Relaxed structures from a DFT study of these cases:
- an O vacancy with added NH near the interface of amorphous HfO2 on amorphous In2O3
- an O vacancy near the interface of amorphous HfO2 on amorphous In2O3

They can include metastable forms and reference structures, such as a clean host or a free molecule. Learned potentials proposed many of the starting structures, and made any amorphous part.

A periodic cell (HHf40In52NO157, charge +1, net moment 1 μB), relaxed in r2SCAN:
251
Lattice="11 0 0 0 11 0 0 0 26.2338" pbc="T T T"
O 10.861 9.46 0.022
Hf 7.698 8.122 0.199
Hf 5.562 5.459 0.333
O 9.506 7.141 0.293
O 5.829 9.464 0.257
O 10.958 4.535 0.451
In 1.826 5.606 0.484
In 9.778 0.182 0.613
O 1.056 0.772 0.561
O 3.87 6.422 0.572
O 7.707 0.857 0.729
O 2.688 3.626 0.985
O 2.704 9.551 1.184
In 0.734 2.796 1.282
In 5.733 0.33 1.39
In 4.36 8.282 1.408
O 3.774 1.227 1.59
O 6.465 7.196 1.651
O 8.627 9.345 1.668
O 9.88 1.935 1.864
In 10.643 8.345 1.901
In 7.919 2.87 2.034
O 5.563 4.586 2.114
O 1.447 7.156 2.09
In 2.115 0.135 2.456
O 6.099 2.001 2.638
In 4.175 3.035 2.696
O 8.25 4.761 2.947
O 1.065 5.033 2.869
O 0.195 10.176 3.067
O 1.377 2.022 3.217
O 5.604 10.148 3.225
In 7.464 9.165 3.348
In 6.5 5.923 3.448
O 4.245 7.516 3.404
In 10.117 5.367 3.584
O 10.018 7.479 3.742
In 10.286 1.439 3.888
In 2.439 6.453 3.87
O 8.252 2.039 4.096
O 3.495 4.492 4.17
O 7.168 7.553 4.51
O 2.66 10.574 4.496
In 6.338 0.954 4.569
O 4.343 1.991 4.645
O 10.462 3.465 4.614
In 1.575 3.627 4.652
In 4.232 9.068 4.861
O 7.891 10.449 4.921
In 0.783 9.602 5.052
O 2.237 8.061 5.3
O 6.429 4.984 5.404
In 8.301 3.58 5.544
O 1.302 5.579 5.594
O 10.696 0.484 5.669
O 9.259 5.477 5.664
In 8.959 7.507 5.671
In 4.803 3.697 5.822
In 3.19 0.868 6.137
O 6.685 2.367 6.228
O 5.089 10.68 6.162
O 1.809 2.545 6.41
O 10.353 8.898 6.466
O 4.62 7.898 6.629
In 8.976 10.555 6.658
In 2.646 6.731 7.029
In 10.776 4.953 7.051
O 4.193 5.179 7.233
In 6.026 6.316 7.15
O 7.582 7.869 7.197
O 9.635 3.103 7.365
In 0.327 1.571 7.529
O 4.196 2.32 7.462
O 1.867 10.876 7.585
In 5.986 1.337 7.876
In 5.718 9.3 7.889
O 1.599 5.024 8.148
O 7.39 10.736 8.079
O 10.106 6.488 8.307
O 10.108 0.097 8.383
In 2.967 3.586 8.561
O 7.294 5.114 8.58
O 1.705 7.696 8.591
In 0.353 9.248 8.58
O 4.69 10.919 9.002
In 8.274 7.14 9.094
O 5.921 7.592 9.097
In 8.689 3.454 9.318
O 1.502 2.137 9.35
In 2.644 0.312 9.595
O 6.627 2.348 9.593
In 0.727 6.046 9.734
O 9.549 8.85 9.689
O 10.47 4.313 9.886
In 8.611 10.787 9.997
O 4.048 4.145 10.197
In 6.039 4.446 10.171
O 1.33 9.958 10.432
O 9.326 1.783 10.617
O 6.647 9.942 10.847
In 5.563 0.767 10.857
In 0.339 2.868 11.08
In 5.64 7.939 11.148
O 7.92 7.281 11.179
O 3.588 1.088 11.336
O 7.846 4.245 11.279
O 3.534 7.386 11.254
O 1.652 4.715 11.51
O 0.458 7.139 11.455
O 5.727 5.848 11.728
In 9.694 8.251 11.809
In 1.987 8.596 11.871
In 3.646 5.38 11.973
O 9.029 10.263 12.052
O 6.761 1.142 12.448
In 8.282 2.574 12.425
O 0.948 1.592 12.745
In 7.668 5.843 12.734
O 10.219 3.682 12.848
In 3.022 2.21 13.024
In 0.229 5.499 12.96
O 4.424 3.68 13.135
O 5.812 8.548 13.171
In 7.183 10.116 13.173
O 0.213 9.057 13.288
O 9.502 6.781 13.405
In 10.454 10.991 13.35
O 3.122 9.098 13.548
O 9.277 1.597 14.028
O 7.161 3.437 14.149
H 6.528 1.008 14.207
O 1.57 3.965 14.227
O 3.982 6.079 14.178
O 3.607 1.028 14.621
Hf 0.112 2.668 14.611
O 6.761 5.97 14.593
O 0.789 6.46 14.737
Hf 4.49 8.091 14.723
O 8.743 9.259 14.655
Hf 5.384 4.318 14.82
In 2.214 10.435 14.826
N 6.765 0.409 15.021
O 0.481 0.558 15.149
Hf 10.437 8.024 15.127
Hf 2.419 5.514 15.539
Hf 7.948 2.273 15.659
O 9.672 3.682 15.653
O 1.181 8.842 15.734
O 6.148 8.417 15.824
O 3.567 3.86 15.944
O 3.824 9.77 16.109
Hf 4.877 0.617 16.208
O 5.897 2.667 16.296
O 9.246 6.569 16.286
O 3.319 7.199 16.338
Hf 7.144 6.847 16.433
Hf 8.053 10.099 16.419
O 9.101 0.849 16.588
O 0.864 2.462 16.616
O 5.674 5.397 16.711
O 10.025 9.431 16.886
Hf 9.401 4.779 17.308
Hf 0.061 0.766 17.401
O 1.714 5.08 17.386
Hf 2.255 8.54 17.398
O 6.246 10.724 17.445
O 8.047 3.277 17.51
O 3.634 1.211 17.67
Hf 2.55 3.132 17.661
O 7.824 8.405 17.729
O 1.505 10.431 17.883
Hf 6.222 4.022 18.002
O 7.638 5.654 18.244
O 0.639 7.511 18.158
O 4.378 3.494 18.565
O 10.596 4.469 18.818
Hf 9.878 8.641 18.78
O 8.465 10.394 18.825
O 10.055 1.562 19.044
O 1.466 1.681 18.969
Hf 6.563 9.686 19.1
O 3.158 9.05 19.216
Hf 2.904 0.168 19.372
Hf 1.201 5.837 19.383
O 5.839 7.848 19.384
O 3.146 6.267 19.597
O 2.111 3.899 19.656
O 9.062 7.197 19.901
O 4.958 10.74 19.887
Hf 0.219 2.929 20.138
O 6.137 4.468 20.098
Hf 7.145 6.404 20.214
O 10.49 9.877 20.245
Hf 8.93 0.589 20.432
Hf 4.076 3.679 20.53
Hf 4.026 7.679 20.517
O 7.197 1.786 20.603
O 0.528 7.391 20.697
O 3.657 1.708 20.79
O 7.166 10.224 21.062
O 0.273 4.897 21.216
O 1.919 10.744 21.221
O 8.427 5.129 21.297
O 9.571 2.477 21.354
Hf 5.607 0.771 21.519
O 5.478 6.646 21.522
Hf 0.837 9.089 21.731
Hf 7.447 3.48 21.827
Hf 9.9 6.52 21.84
O 1.078 2.454 22.008
O 3.185 4.714 22.012
O 7.804 7.579 22.003
O 2.796 8.058 22.068
O 5.367 2.846 22.156
O 9.323 0.1 22.378
O 10.014 8.507 22.655
O 4.256 10.912 22.732
Hf 2.458 1.039 22.824
Hf 8.04 9.54 22.879
Hf 1.308 4.422 23.027
O 6.464 4.76 23.219
Hf 10.23 1.763 23.283
O 0.642 6.433 23.251
Hf 6.485 6.779 23.377
O 6.787 0.296 23.53
O 8.212 2.766 23.518
Hf 4.448 4.365 23.619
O 6.16 8.806 23.654
O 0.805 0.566 23.824
O 3.002 2.787 23.827
O 1.157 9.003 23.838
O 9.203 6.256 23.913
O 10.765 3.62 24.044
O 4.56 6.402 23.992
Hf 2.63 7.287 24.01
O 2.487 5.197 24.54
Hf 5.028 10.285 24.527
Hf 10.472 7.836 24.691
O 8.583 8.994 24.806
O 3.13 0.377 24.887
O 3.532 8.874 24.947
O 9.357 1.103 25.023
Hf 7.427 1.744 25.085
In 9.383 4.706 25.323
O 6.882 6.534 25.432
O 4.967 3.861 25.525
O 5.476 1.111 25.578
O 1.284 7.351 25.641
Hf 1.783 10.027 25.571
In 3.559 2.201 25.866
O 7.818 3.578 26.186

A periodic cell (HHf40In52NO157, charge +1, net moment 1 μB), relaxed in r2SCAN:
251
Lattice="11 0 0 0 11 0 0 0 26.2338" pbc="T T T"
O 10.876 9.516 -0.001
Hf 7.717 8.156 0.202
Hf 5.639 5.454 0.313
O 9.525 7.189 0.283
O 5.825 9.486 0.277
O 10.954 4.589 0.406
In 1.814 5.675 0.491
O 3.926 6.408 0.506
O 1.039 0.851 0.58
In 9.811 0.245 0.658
O 7.698 0.914 0.762
O 2.686 3.681 0.995
O 2.765 9.678 1.125
In 4.284 8.275 1.329
In 5.691 0.357 1.401
In 0.72 2.92 1.412
O 3.744 1.284 1.601
O 6.516 7.173 1.608
O 8.657 9.396 1.643
O 9.869 2.007 1.927
In 10.735 8.322 1.859
In 7.881 2.877 2.037
O 1.508 7.198 2.025
O 5.583 4.598 2.104
In 2.09 0.158 2.456
O 6.066 2.02 2.666
In 4.175 3.079 2.683
O 0.939 4.708 2.899
O 0.196 10.151 3.051
O 8.169 4.699 3.17
O 5.596 10.191 3.247
O 1.305 1.942 3.309
O 4.294 7.464 3.349
In 7.483 9.248 3.3
In 6.303 6.047 3.446
In 10.112 5.368 3.581
In 2.361 6.42 3.719
O 9.991 7.471 3.694
In 10.242 1.476 3.969
O 8.21 2 4.094
O 3.477 4.53 4.137
O 7.09 7.652 4.464
O 2.66 10.565 4.507
In 6.302 0.959 4.593
In 1.572 3.588 4.631
O 4.298 2.021 4.652
In 4.234 9.054 4.798
O 10.389 3.464 4.893
In 0.767 9.575 5.017
O 7.882 10.444 4.951
O 2.239 8.038 5.188
In 8.115 3.737 5.3
O 6.305 5.085 5.39
O 1.266 5.598 5.501
In 8.879 7.574 5.572
O 10.688 0.461 5.711
O 9.173 5.555 5.672
In 4.74 3.72 5.824
In 3.184 0.872 6.137
O 5.085 10.704 6.145
O 6.654 2.458 6.214
O 1.817 2.56 6.428
O 10.329 8.869 6.458
O 4.579 7.932 6.62
In 8.963 10.548 6.684
In 10.755 4.829 6.827
In 2.598 6.719 6.886
O 4.11 5.211 7.207
In 5.954 6.353 7.172
O 7.554 7.913 7.162
In 0.308 1.595 7.548
O 4.186 2.337 7.486
O 1.859 10.894 7.603
O 9.785 3.126 7.655
In 5.679 9.375 7.842
In 6.023 1.431 7.912
O 1.492 4.986 8.078
O 7.386 10.784 8.112
O 10.096 0.096 8.419
O 1.534 7.68 8.377
O 9.809 5.981 8.491
In 0.398 9.375 8.535
In 2.92 3.61 8.551
O 7.192 5.181 8.585
O 4.681 10.941 9.001
In 8.172 7.228 9.068
O 5.929 7.714 9.11
O 1.482 2.131 9.368
In 9.033 3.991 9.411
In 0.634 6.155 9.537
In 2.67 0.339 9.604
O 6.473 2.311 9.723
O 9.593 8.804 9.657
In 8.619 10.832 10.034
O 4.051 4.322 10.089
In 6.073 4.37 10.159
O 1.399 9.909 10.384
O 10.766 4.468 10.515
O 9.347 1.826 10.63
In 5.477 0.817 10.887
O 6.629 10.051 10.93
In 0.353 2.558 11.168
O 7.911 7.301 11.182
O 3.594 7.405 11.222
In 5.694 7.96 11.176
O 7.936 4.274 11.254
O 3.512 1.167 11.367
O 0.603 7.023 11.386
O 5.771 5.8 11.736
In 9.749 8.209 11.737
In 3.705 5.421 11.906
In 2.019 8.578 11.866
O 2.042 4.161 11.953
O 8.969 10.208 12.112
In 8.33 2.562 12.421
O 6.599 1.339 12.556
In 0.275 5.278 12.681
In 7.686 5.833 12.75
O 0.887 1.369 12.856
H 5.438 2.659 12.986
O 10.266 3.513 12.97
In 2.868 2.357 13.059
O 4.761 3.363 13.173
O 5.859 8.557 13.198
O 0.236 8.947 13.171
In 7.056 10.28 13.164
O 9.58 6.674 13.285
O 3.139 9.033 13.555
In 10.299 10.771 13.62
O 9.179 1.493 14.055
O 4.073 5.903 14.125
O 7.265 3.561 14.162
O 1.639 3.707 14.43
O 0.942 6.3 14.427
O 3.585 1.034 14.575
O 6.819 6.065 14.621
Hf 0.098 2.522 14.704
Hf 4.541 8.051 14.742
In 2.214 10.413 14.778
Hf 5.493 4.399 14.905
Hf 10.55 7.731 14.939
O 9.057 9.239 14.858
N 6.867 0.309 15.078
O 0.479 0.459 15.254
Hf 2.449 5.407 15.487
Hf 7.942 2.258 15.651
O 9.681 3.625 15.678
O 1.109 8.743 15.696
O 6.12 8.362 15.914
O 3.681 3.861 15.966
O 3.837 9.742 16.045
Hf 4.877 0.671 16.126
O 9.359 6.508 16.232
O 3.318 7.151 16.236
O 5.934 2.656 16.269
Hf 7.243 6.887 16.483
O 9.18 0.966 16.622
Hf 8.284 10.152 16.557
O 0.884 2.415 16.691
O 5.766 5.411 16.746
Hf 9.435 4.724 17.313
O 1.726 5.056 17.334
Hf 2.315 8.543 17.327
O 10.22 9.78 17.278
O 6.289 10.716 17.329
Hf 0.106 0.7 17.522
O 8.052 3.256 17.536
O 3.685 1.22 17.626
Hf 2.576 3.096 17.656
O 8.031 8.417 17.715
O 1.689 10.434 17.831
Hf 6.271 4.024 18.053
O 0.719 7.493 18.122
O 7.716 5.661 18.259
O 4.423 3.473 18.57
O 10.633 4.468 18.819
Hf 10.067 8.606 18.905
O 8.367 10.512 18.869
O 1.511 1.635 19.027
O 10.081 1.582 19.107
Hf 6.545 9.739 19.068
O 3.256 9.024 19.156
O 5.903 7.862 19.342
Hf 2.961 0.153 19.364
Hf 1.241 5.827 19.351
O 2.137 3.887 19.621
O 3.187 6.238 19.573
O 5 10.819 19.843
O 9.065 7.221 19.95
O 6.164 4.496 20.106
Hf 0.248 2.934 20.159
Hf 7.178 6.436 20.228
O 10.52 9.953 20.292
Hf 8.911 0.639 20.463
Hf 4.102 3.69 20.529
Hf 4.052 7.667 20.487
O 7.202 1.84 20.632
O 0.5 7.474 20.593
O 3.683 1.726 20.808
O 7.128 10.246 21.089
O 0.319 4.94 21.187
O 1.978 10.736 21.211
O 8.453 5.153 21.317
O 9.58 2.525 21.393
Hf 5.622 0.806 21.536
O 5.501 6.679 21.497
Hf 0.879 9.113 21.746
Hf 9.922 6.546 21.843
Hf 7.468 3.519 21.867
O 1.101 2.476 22.003
O 3.201 4.736 21.989
O 7.81 7.608 22.025
O 2.807 8.068 22.018
O 5.38 2.882 22.174
O 9.301 0.145 22.409
O 10.03 8.541 22.644
O 4.273 10.928 22.73
Hf 2.48 1.069 22.815
Hf 8.042 9.57 22.883
Hf 1.332 4.455 23.015
O 6.468 4.81 23.22
O 0.697 6.494 23.174
Hf 10.236 1.793 23.312
Hf 6.468 6.832 23.376
O 6.79 0.352 23.558
O 8.222 2.834 23.574
Hf 4.451 4.399 23.616
O 6.161 8.855 23.663
O 0.816 0.596 23.815
O 2.996 2.828 23.816
O 1.187 9.052 23.817
O 9.27 6.285 23.909
O 4.551 6.446 23.943
O 10.78 3.661 24.014
Hf 2.633 7.321 23.99
O 2.494 5.236 24.522
Hf 5.029 10.324 24.544
Hf 10.479 7.888 24.681
O 8.591 9.027 24.798
O 3.134 0.434 24.862
O 3.536 8.911 24.942
O 9.358 1.155 25.06
Hf 7.417 1.774 25.11
In 9.382 4.72 25.299
O 6.914 6.57 25.396
O 4.974 3.874 25.508
O 5.464 1.141 25.605
O 1.284 7.388 25.596
Hf 1.78 10.097 25.558
In 3.521 2.25 25.874
O 7.778 3.661 26.221

A periodic cell (HHf40In52NO157, charge +2), relaxed in r2SCAN:
251
Lattice="11 0 0 0 11 0 0 0 26.2338" pbc="T T T"
Hf 7.703 8.159 0.201
O 5.823 9.483 0.243
Hf 5.599 5.468 0.314
O 9.514 7.192 0.278
O 10.945 4.583 0.403
In 1.797 5.676 0.512
O 3.897 6.426 0.514
O 1.047 0.845 0.558
In 9.807 0.238 0.651
O 7.695 0.9 0.75
O 2.681 3.676 0.99
O 2.772 9.674 1.116
In 5.691 0.347 1.386
In 0.718 2.914 1.405
In 4.303 8.283 1.355
O 3.747 1.277 1.588
O 6.485 7.191 1.613
O 8.648 9.388 1.643
O 9.866 1.996 1.918
In 10.719 8.322 1.863
In 7.877 2.867 2.035
O 1.489 7.202 2.037
O 5.579 4.597 2.095
In 2.091 0.151 2.451
O 6.066 2.006 2.661
In 4.178 3.069 2.679
O 0.936 4.707 2.896
O 0.186 10.156 3.042
O 8.163 4.687 3.167
O 5.584 10.171 3.224
O 1.306 1.937 3.296
In 7.47 9.232 3.301
O 4.283 7.449 3.363
In 6.305 6.028 3.451
In 10.103 5.361 3.577
In 2.354 6.415 3.724
O 9.985 7.467 3.699
In 10.243 1.468 3.959
O 8.207 1.99 4.099
O 3.482 4.51 4.136
O 7.087 7.633 4.463
O 2.649 10.558 4.499
In 6.3 0.944 4.601
In 1.576 3.579 4.624
O 4.312 2 4.658
In 4.218 9.037 4.805
O 10.394 3.454 4.893
In 0.754 9.569 5.008
O 7.862 10.427 4.959
O 2.227 8.036 5.196
In 8.118 3.716 5.317
O 6.309 5.057 5.403
O 1.281 5.588 5.502
In 8.873 7.565 5.575
O 10.682 0.459 5.706
O 9.172 5.544 5.668
In 4.744 3.693 5.834
In 3.186 0.856 6.134
O 5.066 10.661 6.136
O 6.665 2.422 6.255
O 1.83 2.553 6.423
O 10.316 8.872 6.46
O 4.568 7.893 6.628
In 8.956 10.559 6.684
In 10.763 4.83 6.814
In 2.6 6.713 6.891
O 4.104 5.18 7.214
In 5.949 6.321 7.191
O 7.535 7.887 7.156
In 0.305 1.602 7.534
O 4.193 2.305 7.51
O 1.854 10.89 7.599
O 9.779 3.139 7.659
In 5.669 9.352 7.825
In 6.027 1.424 7.977
O 1.484 4.978 8.084
O 7.379 10.762 8.133
O 10.092 0.11 8.414
O 1.54 7.68 8.386
In 2.934 3.616 8.549
O 9.806 6.015 8.473
In 0.398 9.379 8.516
O 7.173 5.144 8.626
O 4.679 10.892 9.023
In 8.168 7.256 9.066
O 5.943 7.716 9.123
O 1.482 2.137 9.354
In 9.01 4.075 9.371
In 0.638 6.153 9.538
In 2.662 0.341 9.585
O 9.6 8.822 9.652
O 6.455 2.213 9.85
In 8.617 10.815 10.039
O 4.055 4.311 10.101
In 6.067 4.303 10.221
O 1.395 9.909 10.383
O 10.708 4.498 10.516
O 9.361 1.758 10.702
In 5.438 0.696 10.947
O 6.65 10.017 11.028
In 0.356 2.606 11.128
O 7.957 7.317 11.179
In 5.698 7.942 11.188
O 7.944 4.247 11.266
O 3.618 7.354 11.269
O 3.499 1.146 11.367
O 0.621 7.028 11.387
O 5.818 5.817 11.732
In 9.804 8.209 11.719
In 2.058 8.565 11.833
O 1.982 4.176 11.881
In 3.756 5.353 11.974
O 8.987 10.181 12.131
In 8.392 2.57 12.435
O 6.616 1.136 12.704
In 0.298 5.287 12.704
In 7.723 5.857 12.718
O 0.884 1.421 12.831
In 2.89 2.445 12.99
O 10.253 3.537 12.994
O 4.611 3.604 13.142
O 0.285 8.985 13.175
H 6.155 1.744 13.308
O 9.617 6.695 13.288
O 5.912 8.46 13.252
In 7.217 10.051 13.357
O 3.179 9.082 13.514
In 10.416 10.869 13.472
O 9.151 1.446 14.069
O 7.197 3.356 14.119
O 4.091 6.022 14.186
O 1.6 3.779 14.414
O 0.98 6.349 14.431
O 3.555 1.075 14.475
O 6.957 5.921 14.639
Hf 0.097 2.555 14.711
In 2.194 10.404 14.727
Hf 5.468 4.343 14.816
Hf 4.497 8.059 14.751
O 9.014 9.229 14.816
Hf 10.581 7.746 14.926
O 0.507 0.48 15.228
N 6.833 0.245 15.38
Hf 2.477 5.437 15.497
Hf 7.954 2.258 15.707
O 9.649 3.651 15.675
O 1.113 8.772 15.722
O 6.061 8.298 15.947
O 3.66 3.848 15.955
O 3.811 9.821 16.049
Hf 4.72 0.815 16.052
O 5.913 2.678 16.264
O 9.41 6.561 16.277
O 3.31 7.192 16.279
Hf 7.238 6.867 16.459
O 9.28 1.001 16.604
Hf 8.455 10.152 16.582
O 0.887 2.459 16.682
O 5.733 5.435 16.714
O 6.415 10.832 16.841
Hf 9.429 4.749 17.321
O 1.752 5.086 17.349
Hf 2.35 8.59 17.351
O 10.277 9.786 17.364
Hf 0.16 0.744 17.532
O 3.618 1.257 17.586
O 8.034 3.274 17.554
Hf 2.56 3.151 17.673
O 8.008 8.481 17.749
O 1.7 10.454 17.888
Hf 6.234 4.059 18.017
O 0.79 7.492 18.133
O 7.698 5.685 18.236
O 4.415 3.46 18.577
O 8.201 10.762 18.742
O 10.648 4.481 18.805
Hf 10.155 8.512 18.936
O 1.527 1.679 19.023
Hf 6.548 9.753 19.032
O 10.113 1.586 19.105
O 3.333 9.063 19.176
Hf 2.968 0.185 19.377
Hf 1.272 5.829 19.368
O 5.93 7.897 19.392
O 2.146 3.912 19.642
O 3.213 6.252 19.586
O 5.073 10.979 19.638
O 9.084 7.169 19.935
O 6.154 4.508 20.089
Hf 0.247 2.955 20.17
Hf 7.177 6.427 20.233
O 10.422 9.928 20.282
Hf 8.907 0.653 20.419
Hf 4.116 3.706 20.54
Hf 4.064 7.672 20.523
O 0.494 7.504 20.581
O 7.205 1.835 20.658
O 3.675 1.722 20.813
O 7.098 10.175 20.998
O 0.316 4.95 21.186
O 1.939 10.742 21.177
O 8.448 5.141 21.323
O 9.579 2.519 21.378
Hf 5.613 0.814 21.497
O 5.501 6.66 21.509
Hf 0.861 9.129 21.77
Hf 7.463 3.512 21.877
Hf 9.914 6.535 21.857
O 1.106 2.483 21.995
O 3.2 4.739 21.993
O 7.815 7.59 22.011
O 2.782 8.069 22.022
O 5.373 2.873 22.159
O 9.262 0.142 22.377
O 10.018 8.536 22.647
O 4.258 10.889 22.663
Hf 2.48 1.07 22.802
Hf 8.027 9.56 22.86
Hf 1.327 4.448 23.025
O 6.458 4.793 23.225
O 0.679 6.485 23.179
Hf 10.222 1.773 23.297
Hf 6.484 6.815 23.387
O 6.762 0.342 23.487
O 8.223 2.82 23.568
Hf 4.442 4.399 23.629
O 6.147 8.84 23.625
O 0.804 0.57 23.766
O 2.986 2.824 23.812
O 1.176 9.039 23.822
O 9.244 6.274 23.906
O 10.773 3.641 24.007
O 4.557 6.439 23.963
Hf 2.626 7.314 24.001
O 2.491 5.231 24.523
Hf 5.02 10.312 24.506
Hf 10.465 7.882 24.689
O 3.13 0.427 24.823
O 8.56 9.012 24.775
O 3.529 8.91 24.923
O 9.347 1.116 25.035
Hf 7.414 1.762 25.105
In 9.377 4.703 25.293
O 6.907 6.558 25.409
O 4.965 3.869 25.516
O 5.463 1.123 25.573
O 1.275 7.379 25.597
Hf 1.781 10.091 25.56
In 3.513 2.238 25.87
O 7.793 3.617 26.205
O 10.868 9.511 26.222

A periodic cell (HHf40In52NO157, charge +2), relaxed in r2SCAN:
251
Lattice="11 0 0 0 11 0 0 0 26.2338" pbc="T T T"
O 7.755 3.693 0.003
Hf 7.705 8.148 0.208
Hf 5.707 5.41 0.331
O 9.524 7.186 0.271
O 5.808 9.451 0.294
O 10.962 4.584 0.413
In 1.836 5.659 0.465
O 3.975 6.359 0.491
O 1.028 0.853 0.578
In 9.796 0.248 0.657
O 7.69 0.924 0.759
O 2.689 3.669 0.996
O 2.745 9.684 1.11
In 4.224 8.244 1.291
In 5.695 0.327 1.42
In 0.722 2.916 1.421
O 3.751 1.272 1.611
O 6.594 7.086 1.607
O 8.65 9.392 1.646
In 10.748 8.303 1.848
O 9.862 2.001 1.949
O 1.546 7.189 2.002
In 7.871 2.86 2.063
O 5.614 4.546 2.122
In 2.089 0.149 2.46
O 6.081 1.971 2.707
In 4.198 3.047 2.707
O 0.952 4.7 2.917
O 0.202 10.132 3.047
O 8.187 4.66 3.201
O 1.311 1.932 3.315
O 4.307 7.447 3.319
In 7.488 9.22 3.312
O 5.612 10.176 3.28
In 6.342 5.998 3.456
In 10.118 5.346 3.595
In 2.38 6.391 3.704
O 10.016 7.456 3.698
In 10.254 1.467 3.983
O 8.216 1.975 4.156
O 3.506 4.492 4.155
O 7.101 7.616 4.471
O 2.664 10.551 4.512
In 1.599 3.57 4.642
In 6.323 0.922 4.654
O 4.337 1.983 4.7
In 4.242 9.024 4.785
O 10.417 3.446 4.926
In 0.773 9.546 5.004
O 7.886 10.393 4.99
O 2.255 8.017 5.173
In 8.138 3.696 5.37
O 6.332 5.028 5.415
O 1.301 5.583 5.507
In 8.893 7.565 5.577
O 10.707 0.45 5.723
O 9.187 5.542 5.686
In 4.775 3.664 5.872
In 3.207 0.834 6.157
O 5.075 10.637 6.17
O 6.687 2.396 6.341
O 1.864 2.553 6.452
O 10.341 8.862 6.468
O 4.586 7.877 6.62
In 8.977 10.55 6.705
In 10.786 4.828 6.819
In 2.627 6.702 6.879
O 4.128 5.164 7.225
In 5.971 6.312 7.174
O 7.55 7.876 7.162
In 0.328 1.596 7.545
O 4.211 2.272 7.564
O 1.883 10.888 7.627
O 9.802 3.135 7.672
In 5.668 9.347 7.837
In 6.037 1.412 8.088
O 1.505 4.983 8.085
O 7.401 10.751 8.178
O 10.119 0.101 8.428
O 1.567 7.683 8.373
In 2.931 3.601 8.549
O 9.821 6.007 8.489
In 0.427 9.377 8.524
O 7.184 5.125 8.616
In 8.175 7.241 9.072
O 5.955 7.711 9.127
O 4.719 10.868 9.113
O 1.493 2.125 9.379
In 9.051 4.08 9.386
In 0.662 6.171 9.53
In 2.697 0.341 9.613
O 9.613 8.796 9.647
O 6.433 2.174 9.999
In 8.649 10.815 10.041
O 4.062 4.3 10.097
In 6.08 4.298 10.208
O 1.408 9.913 10.395
O 10.775 4.494 10.509
O 9.345 1.775 10.684
In 5.434 0.663 11.122
In 0.342 2.581 11.14
O 6.655 10.014 11.127
O 7.964 4.26 11.246
O 7.933 7.28 11.192
O 3.601 7.384 11.216
In 5.696 7.897 11.18
O 3.488 1.143 11.424
O 0.639 7.022 11.394
In 9.797 8.174 11.708
O 5.787 5.752 11.758
O 2.042 4.165 11.94
In 3.714 5.408 11.907
In 2.05 8.585 11.862
O 9.031 10.168 12.087
In 8.334 2.563 12.415
In 0.294 5.284 12.69
O 0.875 1.393 12.83
In 7.7 5.803 12.779
O 6.481 1.339 12.973
O 10.268 3.536 12.952
In 2.842 2.395 13.059
H 5.406 2.665 13.082
O 4.734 3.391 13.2
O 5.879 8.359 13.222
O 0.249 8.957 13.189
O 9.588 6.685 13.286
In 7.248 9.907 13.307
O 3.168 9.059 13.545
In 10.391 10.851 13.489
O 9.216 1.515 14.016
O 7.287 3.644 14.097
O 4.065 5.925 14.135
N 6.583 0.648 14.395
O 1.615 3.755 14.418
O 0.93 6.336 14.437
O 3.49 1.068 14.566
Hf 0.085 2.546 14.695
O 6.845 6.074 14.661
Hf 4.523 8.063 14.767
O 8.926 9.253 14.796
In 2.196 10.41 14.784
Hf 5.481 4.449 14.907
Hf 10.554 7.749 14.922
O 0.454 0.466 15.234
Hf 2.438 5.427 15.495
Hf 7.939 2.309 15.57
O 9.657 3.652 15.641
O 1.101 8.758 15.706
O 6.136 8.397 15.907
Hf 4.859 0.727 16.036
O 3.671 3.888 15.961
O 3.837 9.764 16.039
O 5.935 2.683 16.206
O 9.359 6.54 16.233
O 3.314 7.167 16.249
O 9.122 0.962 16.531
Hf 7.236 6.901 16.5
Hf 8.336 10.117 16.595
O 0.857 2.439 16.673
O 5.742 5.436 16.764
O 6.378 10.794 17.11
Hf 9.425 4.74 17.299
O 1.708 5.069 17.326
Hf 2.324 8.568 17.341
O 10.213 9.783 17.289
Hf 0.094 0.726 17.5
O 3.652 1.239 17.542
O 8.036 3.273 17.486
Hf 2.571 3.112 17.643
O 8.042 8.427 17.741
O 1.659 10.451 17.835
Hf 6.266 4.035 18.052
O 0.734 7.505 18.111
O 7.717 5.671 18.254
O 4.423 3.451 18.561
O 10.62 4.481 18.802
O 8.302 10.601 18.82
Hf 10.102 8.576 18.93
O 1.5 1.666 18.995
Hf 6.496 9.82 18.991
O 10.067 1.596 19.075
O 3.297 9.083 19.134
Hf 2.949 0.198 19.346
Hf 1.24 5.835 19.347
O 5.912 7.936 19.337
O 3.176 6.291 19.537
O 2.137 3.909 19.607
O 5.013 10.951 19.743
O 9.066 7.224 19.95
Hf 0.232 2.952 20.146
O 6.146 4.525 20.089
Hf 7.166 6.471 20.221
O 10.476 9.967 20.282
Hf 8.887 0.662 20.444
Hf 4.098 3.704 20.524
Hf 4.047 7.702 20.477
O 7.191 1.872 20.627
O 0.483 7.511 20.566
O 3.651 1.745 20.813
O 7.093 10.259 21.043
O 0.308 4.955 21.166
O 1.956 10.756 21.176
O 8.437 5.171 21.306
O 9.572 2.533 21.375
Hf 5.613 0.831 21.523
O 5.487 6.704 21.464
Hf 0.862 9.141 21.745
Hf 9.911 6.555 21.846
Hf 7.452 3.545 21.869
O 1.09 2.495 21.985
O 3.189 4.751 21.97
O 7.795 7.617 22.02
O 2.785 8.102 21.992
O 5.366 2.897 22.16
O 9.269 0.162 22.393
O 10.014 8.553 22.635
O 4.259 10.931 22.703
Hf 2.47 1.09 22.797
Hf 8.02 9.583 22.868
Hf 1.322 4.461 23.002
O 0.703 6.508 23.14
O 6.441 4.835 23.2
Hf 10.217 1.804 23.304
Hf 6.432 6.857 23.365
O 6.767 0.376 23.539
O 8.204 2.852 23.571
Hf 4.43 4.418 23.615
O 6.136 8.879 23.636
O 0.798 0.605 23.787
O 2.983 2.84 23.804
O 1.171 9.066 23.811
O 9.285 6.286 23.905
O 4.513 6.473 23.89
O 10.768 3.673 24.002
Hf 2.608 7.336 23.968
O 2.486 5.243 24.511
Hf 5.008 10.334 24.53
Hf 10.463 7.902 24.677
O 3.122 0.451 24.842
O 8.564 9.024 24.782
O 3.518 8.92 24.937
O 9.341 1.17 25.056
Hf 7.399 1.789 25.11
In 9.388 4.735 25.315
O 6.892 6.585 25.369
O 4.988 3.863 25.489
Hf 1.762 10.119 25.549
O 5.459 1.12 25.618
O 1.271 7.379 25.582
In 3.528 2.252 25.876
O 10.862 9.519 26.226
